Relaxed point defects in CaRhZn2 (Cmcm)

Each is one defect in a periodic cell, named by the atoms that it adds and removes. Nearby atoms may have rearranged, and its site needn't be the most stable one. Unless it was free, the lattice is the bulk crystal's, which may come from another functional.

One Zn vacancy (Ca12Rh12Zn23), relaxed in r2SCAN:
47
Lattice="0 10.2373 0 6.233 -5.1186 -7.0655 -6.233 5.1186 -7.0655" pbc="T T T"
Ca 0 0.791 -12.429
Rh 0 8.069 -12.165
Zn 0 3.692 -11.162
Zn 2.171 -1.44 -11.032
Zn -2.171 8.798 -11.032
Zn 2.157 1.537 -10.22
Zn 0 6.53 -10.159
Zn -2.157 11.774 -10.22
Rh 0 2.239 -9.036
Ca -2.092 4.433 -8.851
Ca 2.092 4.433 -8.851
Rh -2.07 7.366 -8.947
Rh 2.07 7.366 -8.947
Ca 0 9.569 -8.938
Ca 4.253 -0.657 -8.692
Rh 4.14 2.245 -8.723
Ca -4.253 9.581 -8.692
Rh -4.14 12.482 -8.723
Zn 1.994 1.558 -7.56
Zn -1.994 11.795 -7.56
Zn -4.057 6.681 -7.487
Zn 4.057 6.681 -7.487
Zn 0 6.765 -7.541
Zn 2.077 -1.693 -6.672
Zn 0 3.354 -6.707
Zn -2.077 8.544 -6.672
Zn -4.208 3.622 -6.583
Zn 4.208 3.622 -6.583
Rh -2.085 2.829 -5.364
Rh 2.085 2.829 -5.364
Rh 4.175 -2.224 -5.316
Ca 0 0.544 -5.335
Ca 4.09 0.703 -5.265
Ca -1.99 5.709 -5.295
Ca 1.99 5.709 -5.295
Rh 0 7.936 -5.297
Rh -4.175 8.013 -5.316
Ca -4.09 10.94 -5.265
Zn -2.099 8.492 -3.959
Zn 2.099 8.492 -3.959
Zn 0 3.31 -3.919
Zn -1.986 1.706 -3.082
Zn 1.986 1.706 -3.082
Zn 0 6.812 -3.014
Ca 0 9.684 -1.801
Rh 0 2.257 -1.535
Zn 0 6.994 -0.308
